Relaxed structures: AgMg(110) on N-ended Ta2N(0001) (ε-Fe2N structure)

The metal film is strained to fit the substrate, and the learned potential PET-MAD placed it. DFT then relaxed the substrate's upper half and the film's two nearest planes, with the rest of the film rigid.

The interface (32 Ag, 32 Mg, 30 N and 60 Ta atoms), relaxed in r2SCAN+rVV10:
154
Lattice="0 9.1434 0 -13.1973 -4.5717 0 0 0 28.0983" pbc="T T F"
Ta -8.837 -2.977 5.501
Ta -11.475 -1.594 5.5
Ta -6.196 -1.594 5.5
Ta -8.715 -0.001 5.504
Ta -3.436 -0.001 5.504
Ta -11.476 1.595 5.501
Ta -6.197 1.595 5.501
Ta -0.919 1.595 5.501
Ta -8.836 2.978 5.5
Ta -3.557 2.978 5.5
Ta -11.354 4.571 5.504
Ta -6.075 4.571 5.504
Ta -0.796 4.571 5.504
Ta -3.558 6.167 5.501
Ta -0.917 7.549 5.5
N -10.557 0 6.625
N -5.278 0 6.625
N 0.001 0 6.625
N -7.918 4.572 6.625
N -2.639 4.572 6.625
Ta -12.324 -3.058 7.87
Ta -9.684 -1.513 7.87
Ta -4.405 -1.513 7.87
Ta -12.306 0 7.868
Ta -7.027 0 7.868
Ta -1.748 0 7.868
Ta -9.684 1.513 7.87
Ta -4.405 1.514 7.87
Ta -12.324 3.058 7.87
Ta -7.045 3.058 7.87
Ta -1.766 3.058 7.87
Ta -9.666 4.572 7.868
Ta -4.387 4.572 7.868
Ta -7.045 6.085 7.87
Ta -1.766 6.085 7.87
N -10.558 -3.048 9.115
N -7.918 -1.524 9.115
N -7.919 1.524 9.115
N -2.639 1.524 9.115
N -10.558 3.048 9.115
N -5.279 3.048 9.115
N 0 3.048 9.115
N -5.279 6.096 9.115
N 0 6.096 9.115
N -2.639 7.619 9.115
Ta -8.8 -3.043 10.361
Ta -11.443 -1.533 10.362
Ta -6.168 -1.528 10.366
Ta -8.787 0 10.356
Ta -3.505 -0.001 10.364
Ta -11.442 1.532 10.361
Ta -6.167 1.525 10.365
Ta -0.891 1.533 10.382
Ta -8.801 3.042 10.361
Ta -3.535 3.043 10.385
Ta -11.435 4.571 10.372
Ta -6.142 4.572 10.359
Ta -0.876 4.571 10.375
Ta -3.534 6.097 10.383
Ta -0.892 7.61 10.382
N -10.552 0 11.525
N -5.284 -0.001 11.539
N -7.912 4.571 11.529
N -0.002 0 11.559
N -2.65 4.572 11.564
Ta -9.639 -1.537 12.747
Ta -9.64 1.535 12.749
Ta -12.296 -3.016 12.78
Ta -12.336 0 12.757
Ta -7.057 -0.001 12.805
Ta -1.768 0 12.818
Ta -4.387 1.525 12.766
Ta -12.295 3.017 12.777
Ta -6.996 3.049 12.756
Ta -1.76 3.026 12.792
Ta -9.697 4.572 12.769
Ta -6.998 6.091 12.761
Ta -1.758 6.119 12.792
Ta -4.386 7.617 12.764
Ta -4.41 4.57 12.859
N -10.528 -3.036 13.781
N -7.906 -1.554 13.812
N -13.184 -1.504 13.808
N -13.183 1.506 13.807
N -7.906 1.556 13.813
N -10.527 3.038 13.78
N -2.645 1.528 13.868
N -5.29 2.996 13.9
N -5.285 6.146 13.899
N -2.646 7.615 13.869
Ag -5.234 0.006 15.546
Mg -3.824 2.387 15.475
Mg -3.824 6.774 15.478
Mg -6.997 -2.099 15.579
Ag -9.128 0.01 15.597
Mg -6.985 2.12 15.57
Mg -0.627 2.361 15.623
Ag -12.491 4.578 15.579
Ag -8.381 4.58 15.576
Ag -2.318 4.579 15.598
Mg -0.64 6.807 15.611
Mg -10.465 -2.474 15.72
Mg -10.462 2.498 15.723
Ag -11.934 0.019 15.849
Ag -2.207 0.017 15.901
Ag -5.53 4.584 15.871
Ag -12.132 -2.271 17.903
Ag -8.742 -2.271 17.865
Mg -7.129 0.014 17.895
Ag -12.138 2.302 17.897
Ag -8.73 2.304 17.863
Ag -5.47 2.3 17.878
Ag -2.242 2.305 17.883
Mg -10.435 4.585 17.926
Mg -0.592 4.588 17.947
Ag -5.463 6.876 17.879
Ag -2.245 6.87 17.881
Mg -10.408 0.019 18.042
Mg -3.896 0.018 18.017
Mg -0.547 0.017 18.042
Mg -7.154 4.591 18.041
Mg -3.825 4.587 18.009
Mg -10.451 -2.269 20.268
Mg -7.152 -2.269 20.268
Ag -12.101 0.017 20.268
Ag -8.802 0.017 20.268
Ag -5.502 0.017 20.268
Ag -2.203 0.017 20.268
Mg -10.451 2.303 20.268
Mg -7.152 2.303 20.268
Mg -3.853 2.303 20.268
Mg -0.553 2.303 20.268
Ag -12.101 4.589 20.268
Ag -8.802 4.589 20.268
Ag -5.502 4.589 20.268
Ag -2.203 4.589 20.268
Mg -3.853 6.874 20.268
Mg -0.553 6.874 20.268
Ag -12.101 -2.269 22.593
Ag -8.802 -2.269 22.593
Mg -10.451 0.017 22.593
Mg -7.152 0.017 22.593
Mg -3.853 0.017 22.593
Mg -0.553 0.017 22.593
Ag -12.101 2.303 22.593
Ag -8.802 2.303 22.593
Ag -5.502 2.303 22.593
Ag -2.203 2.303 22.593
Mg -10.451 4.589 22.593
Mg -7.152 4.589 22.593
Mg -3.853 4.589 22.593
Mg -0.553 4.589 22.593
Ag -5.502 6.874 22.593
Ag -2.203 6.874 22.593

The strained film alone (32 Ag and 32 Mg atoms), relaxed in r2SCAN+rVV10:
64
Lattice="0 9.1434 0 -13.1973 -4.5717 0 0 0 28.0983" pbc="T T F"
Mg -10.461 -2.321 15.518
Mg -7.156 -2.231 15.523
Mg -7.156 2.266 15.524
Mg -3.855 2.307 15.54
Mg -0.549 2.341 15.525
Mg -10.46 2.357 15.518
Mg -0.549 6.837 15.526
Mg -3.856 6.871 15.539
Ag -12.019 0.017 15.741
Ag -5.47 0.017 15.736
Ag -2.178 0.017 15.729
Ag -12.178 4.59 15.725
Ag -5.56 4.589 15.739
Ag -8.873 0.018 15.772
Ag -8.732 4.59 15.774
Ag -2.217 4.589 15.756
Ag -12.101 -2.271 17.933
Ag -8.8 -2.27 17.913
Ag -12.102 2.307 17.932
Ag -8.799 2.306 17.913
Ag -5.507 2.297 17.935
Ag -2.199 2.31 17.932
Ag -5.506 6.881 17.934
Ag -2.2 6.867 17.932
Mg -10.454 0.018 18.006
Mg -7.164 0.017 17.964
Mg -3.84 0.017 17.971
Mg -0.558 0.018 17.981
Mg -10.445 4.589 17.959
Mg -7.143 4.589 18.003
Mg -3.867 4.589 17.971
Mg -0.539 4.589 17.964
Mg -10.451 -2.269 20.268
Mg -7.152 -2.269 20.268
Ag -12.101 0.017 20.268
Ag -8.802 0.017 20.268
Ag -5.502 0.017 20.268
Ag -2.203 0.017 20.268
Mg -10.451 2.303 20.268
Mg -7.152 2.303 20.268
Mg -3.853 2.303 20.268
Mg -0.553 2.303 20.268
Ag -12.101 4.589 20.268
Ag -8.802 4.589 20.268
Ag -5.502 4.589 20.268
Ag -2.203 4.589 20.268
Mg -3.853 6.874 20.268
Mg -0.553 6.874 20.268
Ag -12.101 -2.269 22.593
Ag -8.802 -2.269 22.593
Mg -10.451 0.017 22.593
Mg -7.152 0.017 22.593
Mg -3.853 0.017 22.593
Mg -0.553 0.017 22.593
Ag -12.101 2.303 22.593
Ag -8.802 2.303 22.593
Ag -5.502 2.303 22.593
Ag -2.203 2.303 22.593
Mg -10.451 4.589 22.593
Mg -7.152 4.589 22.593
Mg -3.853 4.589 22.593
Mg -0.553 4.589 22.593
Ag -5.502 6.874 22.593
Ag -2.203 6.874 22.593

The substrate's slab alone (30 N and 60 Ta atoms), relaxed in r2SCAN+rVV10:
90
Lattice="0 9.1434 0 -13.1973 -4.5717 0 0 0 28.0983" pbc="T T F"
Ta -8.837 -2.977 5.501
Ta -11.475 -1.594 5.5
Ta -6.196 -1.594 5.5
Ta -8.715 -0.001 5.504
Ta -3.436 -0.001 5.504
Ta -11.476 1.595 5.501
Ta -6.197 1.595 5.501
Ta -0.919 1.595 5.501
Ta -8.836 2.978 5.5
Ta -3.557 2.978 5.5
Ta -11.354 4.571 5.504
Ta -6.075 4.571 5.504
Ta -0.796 4.571 5.504
Ta -3.558 6.167 5.501
Ta -0.917 7.549 5.5
N -10.557 0 6.625
N -5.278 0 6.625
N 0.001 0 6.625
N -7.918 4.572 6.625
N -2.639 4.572 6.625
Ta -12.324 -3.058 7.87
Ta -9.684 -1.513 7.87
Ta -4.405 -1.513 7.87
Ta -12.306 0 7.868
Ta -7.027 0 7.868
Ta -1.748 0 7.868
Ta -9.684 1.513 7.87
Ta -4.405 1.514 7.87
Ta -12.324 3.058 7.87
Ta -7.045 3.058 7.87
Ta -1.766 3.058 7.87
Ta -9.666 4.572 7.868
Ta -4.387 4.572 7.868
Ta -7.045 6.085 7.87
Ta -1.766 6.085 7.87
N -10.558 -3.048 9.115
N -7.918 -1.524 9.115
N -7.919 1.524 9.115
N -2.639 1.524 9.115
N -10.558 3.048 9.115
N -5.279 3.048 9.115
N 0 3.048 9.115
N -5.279 6.096 9.115
N 0 6.096 9.115
N -2.639 7.619 9.115
Ta -8.803 -3.04 10.377
Ta -11.443 -1.531 10.377
Ta -6.164 -1.531 10.377
Ta -8.788 0 10.378
Ta -3.509 0 10.378
Ta -11.443 1.531 10.377
Ta -6.164 1.531 10.377
Ta -0.885 1.531 10.377
Ta -8.803 3.04 10.377
Ta -3.524 3.04 10.377
Ta -11.427 4.572 10.378
Ta -6.148 4.572 10.378
Ta -0.869 4.572 10.378
Ta -3.524 6.103 10.377
Ta -0.885 7.612 10.377
N -10.558 -0.001 11.552
N -5.279 -0.001 11.552
N 0 -0.001 11.552
N -7.918 4.571 11.552
N -2.639 4.571 11.552
Ta -12.296 -3.01 12.804
Ta -9.656 -1.564 12.804
Ta -12.363 0 12.804
Ta -7.084 0 12.804
Ta -1.805 0 12.804
Ta -9.656 1.562 12.804
Ta -4.377 1.562 12.804
Ta -12.295 3.008 12.804
Ta -7.016 3.008 12.804
Ta -1.737 3.008 12.804
Ta -9.724 4.572 12.804
Ta -4.445 4.571 12.804
Ta -7.017 6.134 12.804
Ta -1.738 6.134 12.804
Ta -4.377 7.579 12.804
N -10.559 -3.048 13.728
N -7.919 -1.524 13.728
N -7.92 1.524 13.728
N -2.64 1.524 13.728
N -10.558 3.048 13.728
N -5.279 3.048 13.728
N 0 3.048 13.728
N -5.28 6.095 13.728
N -0.001 6.095 13.728
N -2.64 7.619 13.728

The strained film alone (32 Ag and 32 Mg atoms), relaxed in r2SCAN+rVV10:
64
Lattice="0 9.1434 0 -13.1973 -4.5717 0 0 0 28.0983" pbc="T T F"
Mg -10.443 -1.439 15.873
Mg -7.144 -1.439 15.873
Mg -10.443 3.133 15.873
Mg -7.144 3.133 15.873
Mg -3.844 3.133 15.873
Mg -0.545 3.133 15.873
Mg -3.844 7.704 15.873
Mg -0.545 7.704 15.873
Ag -12.092 -3.725 16.153
Ag -12.092 0.847 16.153
Ag -8.793 0.847 16.153
Ag -5.494 0.847 16.153
Ag -2.195 0.847 16.153
Ag -8.793 5.418 16.153
Ag -5.494 5.418 16.153
Ag -2.195 5.418 16.153
Ag -12.095 -1.442 18.265
Ag -8.796 -1.442 18.265
Ag -5.497 -1.442 18.265
Ag -12.095 3.13 18.265
Ag -8.796 3.13 18.265
Ag -5.497 3.13 18.265
Ag -2.198 3.13 18.265
Ag -2.198 7.702 18.265
Mg -10.444 0.844 18.383
Mg -7.145 0.844 18.383
Mg -3.845 0.844 18.383
Mg -0.546 0.844 18.383
Mg -10.444 5.416 18.383
Mg -7.145 5.416 18.383
Mg -3.845 5.416 18.383
Mg -0.546 5.416 18.383
Ag -12.095 -3.726 20.666
Mg -10.445 -1.441 20.666
Mg -7.146 -1.441 20.666
Ag -12.095 0.845 20.666
Ag -8.795 0.845 20.666
Ag -5.496 0.845 20.666
Ag -2.197 0.845 20.666
Mg -10.445 3.131 20.666
Mg -7.146 3.131 20.666
Mg -3.846 3.131 20.666
Mg -0.547 3.131 20.666
Ag -8.796 5.417 20.666
Ag -5.496 5.417 20.666
Ag -2.197 5.417 20.666
Mg -3.846 7.703 20.666
Mg -0.547 7.703 20.666
Ag -12.095 -1.441 22.99
Ag -8.795 -1.441 22.99
Ag -5.496 -1.441 22.99
Mg -10.445 0.845 22.99
Mg -7.146 0.845 22.99
Mg -3.846 0.845 22.99
Mg -0.547 0.845 22.99
Ag -12.095 3.131 22.99
Ag -8.795 3.131 22.99
Ag -5.496 3.131 22.99
Ag -2.197 3.131 22.99
Mg -10.445 5.417 22.99
Mg -7.146 5.417 22.99
Mg -3.846 5.417 22.99
Mg -0.547 5.417 22.99
Ag -2.197 7.703 22.99
